Relaxed structures: amorphous Ge0.9Zr0.1O2 on GaN

The learned potential PET-MAD made the insulator by melting and quenching. DFT then relaxed each cell, the stacks only partly.

A periodic stack with two interfaces, and hydrogen caps where the channel is cut (Ga120Ge36H18N120O89Zr4), relaxed in r2SCAN:
387
Lattice="9.5674 5.5237 0 -9.5674 5.5237 0 0 0 48.1344" pbc="T T T"
Ga -1.591 2.739 0.029
Ga -6.414 5.53 0.017
Ga -3.165 5.506 0.028
Ga 0.005 5.513 0.036
Ga 6.329 5.53 -0.003
Ga 9.528 5.515 0.01
Ga 3.154 5.553 0.05
Ga -4.722 8.266 0.043
Ga 4.784 8.28 0.01
Ga -1.528 8.26 0.073
N 0.028 1.847 0.608
N 3.222 1.865 0.603
N -4.776 4.633 0.619
N 4.747 4.577 0.644
N 7.921 4.584 0.643
N 6.373 7.355 0.646
N -1.59 4.603 0.655
N 1.571 4.584 0.673
N -3.154 7.334 0.658
N 0.068 7.34 0.657
N 3.187 7.392 0.663
N 1.556 10.141 0.674
Ga 0.011 1.845 2.572
Ga 3.189 1.849 2.575
Ga -4.784 4.609 2.584
Ga -1.592 4.605 2.606
Ga 1.59 4.597 2.598
Ga 4.776 4.6 2.598
Ga 7.964 4.604 2.595
Ga -3.186 7.359 2.612
Ga 0.021 7.36 2.599
Ga 3.183 7.373 2.593
Ga 6.374 7.364 2.595
Ga 1.586 10.125 2.598
N 0 0 3.237
N -4.784 2.762 3.237
N -1.595 2.762 3.237
N 1.595 2.762 3.237
N 4.784 2.762 3.237
N -6.378 5.524 3.237
N -3.189 5.524 3.237
N 0 5.524 3.237
N 3.189 5.524 3.237
N 6.378 5.524 3.237
N -1.595 8.286 3.237
N 1.595 8.286 3.237
Ga 0 0 5.194
Ga -4.784 2.762 5.194
Ga -1.595 2.762 5.194
Ga 1.595 2.762 5.194
Ga 4.784 2.762 5.194
Ga -6.378 5.524 5.194
Ga -3.189 5.524 5.194
Ga 0 5.524 5.194
Ga 3.189 5.524 5.194
Ga 6.378 5.524 5.194
Ga -1.595 8.286 5.194
Ga 1.595 8.286 5.194
N -3.189 1.841 5.835
N 0 1.841 5.835
N 3.189 1.841 5.835
N -7.973 4.603 5.835
N -4.784 4.603 5.835
N -1.595 4.603 5.835
N 1.595 4.603 5.835
N 4.784 4.603 5.835
N 7.973 4.603 5.835
N -3.189 7.365 5.835
N 0 7.365 5.835
N 3.189 7.365 5.835
Ga -3.189 1.841 7.792
Ga 0 1.841 7.792
Ga 3.189 1.841 7.792
Ga -7.973 4.603 7.792
Ga -4.784 4.603 7.792
Ga -1.595 4.603 7.792
Ga 1.595 4.603 7.792
Ga 4.784 4.603 7.792
Ga 7.973 4.603 7.792
Ga -3.189 7.365 7.792
Ga 0 7.365 7.792
Ga 3.189 7.365 7.792
N 0 0 8.432
N -4.784 2.762 8.432
N -1.595 2.762 8.432
N 1.595 2.762 8.432
N 4.784 2.762 8.432
N -6.378 5.524 8.432
N -3.189 5.524 8.432
N 0 5.524 8.432
N 3.189 5.524 8.432
N 6.378 5.524 8.432
N -1.595 8.286 8.432
N 1.595 8.286 8.432
Ga 0 0 10.389
Ga -4.784 2.762 10.389
Ga -1.595 2.762 10.389
Ga 1.595 2.762 10.389
Ga 4.784 2.762 10.389
Ga -6.378 5.524 10.389
Ga -3.189 5.524 10.389
Ga 0 5.524 10.389
Ga 3.189 5.524 10.389
Ga 6.378 5.524 10.389
Ga -1.595 8.286 10.389
Ga 1.595 8.286 10.389
N -3.189 1.841 11.029
N 0 1.841 11.029
N 3.189 1.841 11.029
N -7.973 4.603 11.029
N -4.784 4.603 11.029
N -1.595 4.603 11.029
N 1.595 4.603 11.029
N 4.784 4.603 11.029
N 7.973 4.603 11.029
N -3.189 7.365 11.029
N 0 7.365 11.029
N 3.189 7.365 11.029
H -3.189 1.841 12.049
H 0 1.841 12.049
H 3.189 1.841 12.049
H -7.973 4.603 12.049
H -1.595 4.603 12.049
H 4.784 4.603 12.049
H -3.189 7.365 12.049
H 0 7.365 12.049
H 3.189 7.365 12.049
H -3.189 1.841 16.009
H 0 1.841 16.009
H 3.189 1.841 16.009
H -7.973 4.603 16.009
H -1.595 4.603 16.009
H 4.784 4.603 16.009
H -3.189 7.365 16.009
H 0 7.365 16.009
H 3.189 7.365 16.009
N -3.189 1.841 17.029
N 0 1.841 17.029
N 3.189 1.841 17.029
N -7.973 4.603 17.029
N -4.784 4.603 17.029
N -1.595 4.603 17.029
N 1.595 4.603 17.029
N 4.784 4.603 17.029
N 7.973 4.603 17.029
N -3.189 7.365 17.029
N 0 7.365 17.029
N 3.189 7.365 17.029
Ga 0 0 17.669
Ga -4.784 2.762 17.669
Ga -1.595 2.762 17.669
Ga 1.595 2.762 17.669
Ga 4.784 2.762 17.669
Ga -6.378 5.524 17.669
Ga -3.189 5.524 17.669
Ga 0 5.524 17.669
Ga 3.189 5.524 17.669
Ga 6.378 5.524 17.669
Ga -1.595 8.286 17.669
Ga 1.595 8.286 17.669
N 0 0 19.626
N -4.784 2.762 19.626
N -1.595 2.762 19.626
N 1.595 2.762 19.626
N 4.784 2.762 19.626
N -6.378 5.524 19.626
N -3.189 5.524 19.626
N 0 5.524 19.626
N 3.189 5.524 19.626
N 6.378 5.524 19.626
N -1.595 8.286 19.626
N 1.595 8.286 19.626
Ga -3.189 1.841 20.266
Ga 0 1.841 20.266
Ga 3.189 1.841 20.266
Ga -7.973 4.603 20.266
Ga -4.784 4.603 20.266
Ga -1.595 4.603 20.266
Ga 1.595 4.603 20.266
Ga 4.784 4.603 20.266
Ga 7.973 4.603 20.266
Ga -3.189 7.365 20.266
Ga 0 7.365 20.266
Ga 3.189 7.365 20.266
N -3.189 1.841 22.223
N 0 1.841 22.223
N 3.189 1.841 22.223
N -7.973 4.603 22.223
N -4.784 4.603 22.223
N -1.595 4.603 22.223
N 1.595 4.603 22.223
N 4.784 4.603 22.223
N 7.973 4.603 22.223
N -3.189 7.365 22.223
N 0 7.365 22.223
N 3.189 7.365 22.223
Ga 0 0 22.863
Ga -4.784 2.762 22.863
Ga -1.595 2.762 22.863
Ga 1.595 2.762 22.863
Ga 4.784 2.762 22.863
Ga -6.378 5.524 22.863
Ga -3.189 5.524 22.863
Ga 0 5.524 22.863
Ga 3.189 5.524 22.863
Ga 6.378 5.524 22.863
Ga -1.595 8.286 22.863
Ga 1.595 8.286 22.863
N 0 0 24.82
N -4.784 2.762 24.82
N -1.595 2.762 24.82
N 1.595 2.762 24.82
N 4.784 2.762 24.82
N -6.378 5.524 24.82
N -3.189 5.524 24.82
N 0 5.524 24.82
N 3.189 5.524 24.82
N 6.378 5.524 24.82
N -1.595 8.286 24.82
N 1.595 8.286 24.82
Ga -1.597 4.604 25.443
Ga 1.597 4.594 25.446
Ga -3.185 7.379 25.434
Ga -0.007 7.362 25.422
Ga 6.37 7.359 25.443
Ga 0.01 1.838 25.468
Ga 3.188 1.843 25.498
Ga -7.971 4.609 25.482
Ga -4.769 4.615 25.481
Ga 4.788 4.607 25.457
Ga 3.173 7.373 25.505
Ga -1.593 10.12 25.527
N -0.017 7.303 27.324
N -3.188 7.438 27.326
N 0.023 1.843 27.406
N -7.96 4.623 27.439
N -1.584 4.593 27.389
N 1.608 4.573 27.379
N 4.782 4.64 27.39
N -4.705 4.657 27.436
N 6.34 7.358 27.365
N 3.184 1.847 27.481
N 3.108 7.411 27.525
N -1.589 10.113 27.532
Ga -1.602 2.744 27.935
Ga 0.024 5.492 27.948
Ga 4.808 2.782 28.023
Ga 3.177 5.518 28.036
Ga 6.367 5.534 28.037
Ga -3.092 5.646 28.024
Ga 0.02 0.019 28.149
Ga -4.802 2.812 28.051
Ga 1.59 2.77 28.094
Ga -6.341 5.511 28.103
Ga 1.422 8.334 28.051
Ga -1.544 8.177 28.188
O -2.095 6.581 29.445
O -0.06 8.692 29.5
O -1.687 2.571 29.744
O 3.177 5.006 29.801
O 0.313 5.48 29.829
O -4.39 8.439 29.798
O 0.419 0.277 29.924
O -4.629 2.747 29.867
O -5.981 5.343 29.86
O 1.452 2.947 30.033
O 6.193 5.772 29.976
Ge -3.179 2.016 30.424
Ge -1.108 6.078 30.818
Ge 1.711 4.729 30.9
Ge 0.862 1.531 31.037
Zr 4.984 4.316 31.055
Ge 0.122 8.901 31.276
Ge -6.629 4.944 31.399
O 1.843 9.09 31.413
O -1.979 4.796 31.591
O 1.983 6.415 31.681
O -0.683 7.419 31.84
O -7.398 6.407 32.011
O -2.851 2.436 32.108
O -0.389 1.924 32.159
O 3.192 4.183 32.173
O 0.55 4.394 32.232
Ge -0.997 3.561 32.427
O -0.604 10.052 32.413
O 6.266 3.822 32.472
O -5.337 4.43 32.463
O 4.757 6.3 32.462
Ge 3.078 5.85 32.865
Ge 7.551 4.409 33.469
Ge 5.968 7.14 33.472
O -1.519 3.641 34.115
Ge -5.339 4.134 34.173
O 7.062 5.983 34.153
O 3.015 6.103 34.543
O -4.245 2.785 34.553
O 2.732 9.111 34.848
O -4.829 5.652 34.918
O -1.735 8.992 34.922
O 0.91 4.343 35.346
Ge -0.586 3.474 35.563
Ge 1.932 5.644 35.832
O -0.198 1.815 35.891
O 1.149 7.067 36.38
Zr 1.71 8.959 36.544
O -7.114 5.675 36.564
Ge -5.348 5.941 36.559
Ge -1.661 9.239 36.664
O 3.187 5.055 36.917
O -0.053 10.049 36.852
O -1.465 4.005 36.983
Zr 0.847 1.042 37.325
O -4.828 7.4 37.338
O -4.769 4.531 37.406
O -1.774 7.685 37.509
O 6.605 4.358 37.644
O 1.992 2.571 37.755
Ge 2.86 3.969 38.206
O 2.372 9.01 38.331
Zr -3.401 8.086 38.6
Ge -1.564 3.528 38.654
O -0.517 2.061 38.935
O -3.202 3.126 39.126
Ge -4.344 4.474 39.097
O -8.422 5.645 39.35
O -3.355 5.955 39.323
O 4.265 3.834 39.394
O 1.927 4.784 39.481
O -0.935 4.778 39.661
Ge 2.136 9.641 39.988
O -5.662 4.422 40.231
Ge -0.023 1.02 40.322
O 1.007 8.308 40.348
Ge -1.91 5.931 40.617
O -2.365 7.79 40.584
Ge 3.148 4.574 40.706
O 8.149 5.612 40.715
O 3.396 6.02 41.628
O -7.721 4.711 41.728
O -2.937 4.944 41.697
O -0.507 6.311 41.666
O 0.596 1.64 41.844
O 2.72 3.348 41.843
O -2.774 2.198 41.866
Ge 0.276 7.858 41.866
O -4.371 7.794 42.079
O 6.208 4.64 42.25
Ge 7.243 6.043 42.16
Ge -2.683 8.436 42.316
O -0.942 8.941 42.578
Ge -2.555 3.678 42.797
Ge -7.944 6.033 42.766
Ge 3.833 2.707 43.021
O 1.512 7.633 43.103
Ge 2.677 6.357 43.212
O -6.695 6.889 43.633
O -1.462 0.879 43.664
O -1.167 4.167 43.825
O -2.665 7.209 43.797
O 1.768 5.013 43.921
O 4.146 6.85 44.057
O -3.592 3.596 44.206
O -6.325 4.032 44.17
O 4.226 3.949 44.253
O -8.73 5.168 44.252
Ge 4.465 8.434 44.728
Ge 8.615 5.236 44.829
O -2.362 9.641 44.756
Ge 5.53 4.348 45.334
Ge -7.431 4.478 45.437
Ge -1.611 4.356 45.502
Ge -2.567 7.392 45.49
Ge 1.639 4.676 45.622
O 1.747 3.054 46.221
O -0.075 5.138 46.216
O -2.773 5.652 46.163
O -4.045 8.276 46.275
O 1.395 8.7 46.288
O -1.876 2.916 46.373
O -5.14 3.094 46.421
O 5.667 5.687 46.385
O 8.946 5.716 46.417
O -6.821 5.771 46.394
O 2.711 5.763 46.425
O -1.249 7.922 46.433
Ga 1.622 2.769 48.048
Ga 1.615 8.315 48.077

A periodic stack with two interfaces, and hydrogen caps where the channel is cut (Ga120Ge36H18N120O89Zr4), relaxed in r2SCAN:
387
Lattice="9.5674 5.5237 0 -9.5674 5.5237 0 0 0 47.7135" pbc="T T T"
Ga -1.604 2.798 0.025
Ga 1.65 2.784 0.037
Ga 0.036 5.569 0.034
Ga -0.01 0.02 0.112
Ga 6.387 5.537 0.1
Ga -4.774 2.788 0.151
N -3.124 7.396 0.535
N 0.03 1.877 0.641
N -7.972 4.626 0.634
N -1.56 4.633 0.625
N 1.641 4.606 0.637
N 4.773 4.597 0.643
N -6.34 7.346 0.579
N 3.151 7.385 0.642
N -3.175 1.873 0.693
N -4.759 4.629 0.679
N 7.975 4.637 0.689
N 0.019 7.404 0.685
Ga -3.176 7.371 2.54
Ga -3.184 1.846 2.628
Ga 0.003 1.849 2.605
Ga -7.967 4.601 2.594
Ga -4.78 4.614 2.609
Ga -1.592 4.611 2.582
Ga 1.603 4.606 2.596
Ga 4.775 4.597 2.591
Ga -6.369 7.359 2.565
Ga 0.002 7.375 2.604
Ga 3.172 7.364 2.599
Ga -1.596 10.123 2.621
N 0 0 3.237
N -4.784 2.762 3.237
N -1.595 2.762 3.237
N 1.595 2.762 3.237
N 4.784 2.762 3.237
N -6.378 5.524 3.237
N -3.189 5.524 3.237
N 0 5.524 3.237
N 3.189 5.524 3.237
N 6.378 5.524 3.237
N -1.595 8.286 3.237
N 1.595 8.286 3.237
Ga 0 0 5.194
Ga -4.784 2.762 5.194
Ga -1.595 2.762 5.194
Ga 1.595 2.762 5.194
Ga 4.784 2.762 5.194
Ga -6.378 5.524 5.194
Ga -3.189 5.524 5.194
Ga 0 5.524 5.194
Ga 3.189 5.524 5.194
Ga 6.378 5.524 5.194
Ga -1.595 8.286 5.194
Ga 1.595 8.286 5.194
N -3.189 1.841 5.835
N 0 1.841 5.835
N 3.189 1.841 5.835
N -7.973 4.603 5.835
N -4.784 4.603 5.835
N -1.595 4.603 5.835
N 1.595 4.603 5.835
N 4.784 4.603 5.835
N 7.973 4.603 5.835
N -3.189 7.365 5.835
N 0 7.365 5.835
N 3.189 7.365 5.835
Ga -3.189 1.841 7.791
Ga 0 1.841 7.791
Ga 3.189 1.841 7.791
Ga -7.973 4.603 7.791
Ga -4.784 4.603 7.791
Ga -1.595 4.603 7.791
Ga 1.595 4.603 7.791
Ga 4.784 4.603 7.791
Ga 7.973 4.603 7.791
Ga -3.189 7.365 7.791
Ga 0 7.365 7.791
Ga 3.189 7.365 7.791
N 0 0 8.432
N -4.784 2.762 8.432
N -1.595 2.762 8.432
N 1.595 2.762 8.432
N 4.784 2.762 8.432
N -6.378 5.524 8.432
N -3.189 5.524 8.432
N 0 5.524 8.432
N 3.189 5.524 8.432
N 6.378 5.524 8.432
N -1.595 8.286 8.432
N 1.595 8.286 8.432
Ga 0 0 10.389
Ga -4.784 2.762 10.389
Ga -1.595 2.762 10.389
Ga 1.595 2.762 10.389
Ga 4.784 2.762 10.389
Ga -6.378 5.524 10.389
Ga -3.189 5.524 10.389
Ga 0 5.524 10.389
Ga 3.189 5.524 10.389
Ga 6.378 5.524 10.389
Ga -1.595 8.286 10.389
Ga 1.595 8.286 10.389
N -3.189 1.841 11.029
N 0 1.841 11.029
N 3.189 1.841 11.029
N -7.973 4.603 11.029
N -4.784 4.603 11.029
N -1.595 4.603 11.029
N 1.595 4.603 11.029
N 4.784 4.603 11.029
N 7.973 4.603 11.029
N -3.189 7.365 11.029
N 0 7.365 11.029
N 3.189 7.365 11.029
H -3.189 1.841 12.049
H 0 1.841 12.049
H 3.189 1.841 12.049
H -7.973 4.603 12.049
H -1.595 4.603 12.049
H 4.784 4.603 12.049
H -3.189 7.365 12.049
H 0 7.365 12.049
H 3.189 7.365 12.049
H -3.189 1.841 16.009
H 0 1.841 16.009
H 3.189 1.841 16.009
H -7.973 4.603 16.009
H -1.595 4.603 16.009
H 4.784 4.603 16.009
H -3.189 7.365 16.009
H 0 7.365 16.009
H 3.189 7.365 16.009
N -3.189 1.841 17.029
N 0 1.841 17.029
N 3.189 1.841 17.029
N -7.973 4.603 17.029
N -4.784 4.603 17.029
N -1.595 4.603 17.029
N 1.595 4.603 17.029
N 4.784 4.603 17.029
N 7.973 4.603 17.029
N -3.189 7.365 17.029
N 0 7.365 17.029
N 3.189 7.365 17.029
Ga 0 0 17.669
Ga -4.784 2.762 17.669
Ga -1.595 2.762 17.669
Ga 1.595 2.762 17.669
Ga 4.784 2.762 17.669
Ga -6.378 5.524 17.669
Ga -3.189 5.524 17.669
Ga 0 5.524 17.669
Ga 3.189 5.524 17.669
Ga 6.378 5.524 17.669
Ga -1.595 8.286 17.669
Ga 1.595 8.286 17.669
N 0 0 19.626
N -4.784 2.762 19.626
N -1.595 2.762 19.626
N 1.595 2.762 19.626
N 4.784 2.762 19.626
N -6.378 5.524 19.626
N -3.189 5.524 19.626
N 0 5.524 19.626
N 3.189 5.524 19.626
N 6.378 5.524 19.626
N -1.595 8.286 19.626
N 1.595 8.286 19.626
Ga -3.189 1.841 20.266
Ga 0 1.841 20.266
Ga 3.189 1.841 20.266
Ga -7.973 4.603 20.266
Ga -4.784 4.603 20.266
Ga -1.595 4.603 20.266
Ga 1.595 4.603 20.266
Ga 4.784 4.603 20.266
Ga 7.973 4.603 20.266
Ga -3.189 7.365 20.266
Ga 0 7.365 20.266
Ga 3.189 7.365 20.266
N -3.189 1.841 22.223
N 0 1.841 22.223
N 3.189 1.841 22.223
N -7.973 4.603 22.223
N -4.784 4.603 22.223
N -1.595 4.603 22.223
N 1.595 4.603 22.223
N 4.784 4.603 22.223
N 7.973 4.603 22.223
N -3.189 7.365 22.223
N 0 7.365 22.223
N 3.189 7.365 22.223
Ga 0 0 22.863
Ga -4.784 2.762 22.863
Ga -1.595 2.762 22.863
Ga 1.595 2.762 22.863
Ga 4.784 2.762 22.863
Ga -6.378 5.524 22.863
Ga -3.189 5.524 22.863
Ga 0 5.524 22.863
Ga 3.189 5.524 22.863
Ga 6.378 5.524 22.863
Ga -1.595 8.286 22.863
Ga 1.595 8.286 22.863
N 0 0 24.82
N -4.784 2.762 24.82
N -1.595 2.762 24.82
N 1.595 2.762 24.82
N 4.784 2.762 24.82
N -6.378 5.524 24.82
N -3.189 5.524 24.82
N 0 5.524 24.82
N 3.189 5.524 24.82
N 6.378 5.524 24.82
N -1.595 8.286 24.82
N 1.595 8.286 24.82
Ga -1.599 4.598 25.439
Ga -3.199 1.848 25.475
Ga -0.001 1.835 25.477
Ga -7.959 4.623 25.499
Ga -4.792 4.598 25.495
Ga 1.603 4.596 25.478
Ga 4.769 4.616 25.482
Ga -6.38 7.36 25.476
Ga -3.196 7.351 25.458
Ga 0.008 7.36 25.451
Ga 3.181 7.361 25.459
Ga -1.594 10.121 25.471
N -0.026 1.791 27.444
N 3.18 1.853 27.398
N -4.805 4.566 27.434
N -1.598 4.553 27.364
N 1.584 4.562 27.429
N 4.721 4.661 27.44
N -3.225 7.298 27.39
N 0.018 7.331 27.394
N 3.113 7.36 27.377
N 6.342 7.371 27.422
N -1.601 10.073 27.43
N -7.934 4.67 27.488
Ga -1.616 2.73 28.012
Ga 4.77 2.786 27.998
Ga -0.031 5.47 27.991
Ga 6.345 5.513 28.038
Ga -1.638 8.201 27.997
Ga 1.568 8.327 28.002
Ga 1.586 2.725 28.088
Ga -3.194 5.444 28.059
Ga 3.1 5.564 28.132
Ga 4.708 8.253 28.092
Ga -0.009 11.002 28.081
Ga -6.276 5.602 28.212
O -1.346 7.61 29.686
O 4.973 2.985 29.769
O -0.113 4.808 29.783
O -2.99 4.978 29.824
O 6.525 5.601 29.839
O 4.341 7.929 29.829
O 1.556 2.344 29.857
O -5.696 5.868 29.949
O 2.475 5.922 29.941
O 1.596 8.717 29.892
O -1.514 2.524 29.958
O -0.275 10.81 30.075
Ge 7.853 6.337 30.61
Ge -1.772 4.301 30.822
Ge -4.999 7.207 30.848
Ge 2.925 7.581 30.804
Ge 0.88 5.571 31.105
Ge 0.397 9.352 31.144
Ge -1.883 7.348 31.311
Ge 1.814 2.612 31.534
O -1.043 5.788 31.772
O -3.509 7.03 31.816
O 1.32 7.116 31.759
O 3.445 2.335 32.023
O -1.036 8.747 31.99
O 1.287 4.202 32.092
O -2.497 3.573 32.261
O 7.602 6.289 32.312
O 3.636 8.109 32.325
O 1.431 9.979 32.337
O 0.709 1.523 32.385
Ge -2.371 2.173 33.288
Zr 2.825 9.327 33.632
O -5.879 5.635 33.773
Ge 0.475 1.59 34.106
O 5.923 7.175 34.342
O -1.055 2.381 34.417
O 1.615 2.717 34.776
O 1.6 8.225 34.812
O -0.201 5.165 35.108
O -9.104 5.633 35.068
O -5.108 3.766 35.173
O -3.109 5.445 35.175
Ge -4.892 5.821 35.197
O -4.68 7.646 35.368
Ge 0.952 4.006 35.749
Ge -4.195 2.453 35.806
Ge -1.614 5.872 35.934
O -1.13 7.554 35.983
O 2.543 4.694 36.059
Ge 0.589 7.963 36.163
O -6.028 5.561 36.597
O 4.317 6.873 36.642
Ge 0.115 10.95 36.782
O -2.948 2.749 37.023
O 0.073 3.143 37.02
Ge -4.675 8.277 36.969
Ge 2.886 6.04 37.082
O 0.539 9.342 37.232
O 5.566 4.338 37.333
O 8.027 5.653 37.308
O 1.323 6.81 37.262
O -1.649 5.215 37.614
Ge -1.506 3.455 37.694
O 3.308 2.667 37.781
Ge -6.77 6.529 37.803
O 1.066 0.857 37.889
O -3.825 7.055 37.928
Ge 6.958 4.715 38.344
O 3.095 5.594 38.794
O 2.961 8.416 39.115
O -2.155 8.851 39.273
O -1.286 2.844 39.365
O -6.322 5.784 39.361
O 6.631 5.938 39.634
Zr -3.08 7.092 39.688
Ge 2.59 6.848 39.857
Ge -6.871 4.304 40.05
O -2.926 5.153 40.272
Ge -1.799 1.49 40.356
O 0.921 6.927 40.365
O -4.647 7.343 40.9
O 1.158 9.802 40.881
O 3.627 6.899 41.258
O -0.615 0.804 41.449
Ge -2.047 4.285 41.448
O -5.656 4.445 41.447
O -0.354 4.752 41.35
O -2.755 2.595 41.5
O -1.687 7.353 41.589
Ge -0.096 6.465 41.673
Ge -5.649 6.262 41.771
O -7.345 6.67 41.864
Ge -8.718 5.554 42.064
Zr 4.716 7.988 42.411
O 5.94 3.541 43.063
O -2.254 4.733 43.133
Ge -2.07 8.227 43.126
O 0.243 7.118 43.246
O 3.392 2.972 43.445
O -4.845 6.368 43.434
O -0.985 9.539 43.446
O 0.389 2.171 43.627
O 1.523 4.814 43.575
O 5.33 6.552 43.606
O -8.311 4.954 43.71
O 3.027 7.953 43.786
O -4.642 3.975 43.917
Ge 1.815 3.2 44.009
Ge -3.436 5.354 44.241
Ge -4.598 8.078 44.15
O -2.724 7.117 44.382
Zr 1.574 6.492 44.605
Ge 0.11 9.628 44.867
Ge -6.083 3.663 45.012
Ge -0.12 1.859 45.276
Ge 4.968 6.396 45.266
O 1.632 8.609 45.74
O 1.421 2.722 45.821
O 4.653 2.779 45.825
O 3.373 5.721 45.776
O -0.006 0.183 45.89
O -1.505 2.616 45.899
O -3.237 5.043 45.921
O -6.237 5.173 45.857
O -0.959 8.734 45.944
O 6.29 5.61 46.002
O 0.475 5.876 46.033
O 4.602 8.051 46.013
Ga -4.739 8.295 47.629
Ga -1.504 8.351 47.643
Ga -6.347 5.492 47.665
Ga -3.166 5.529 47.651
Ga 3.205 5.544 47.698
Ga 1.556 8.32 47.685
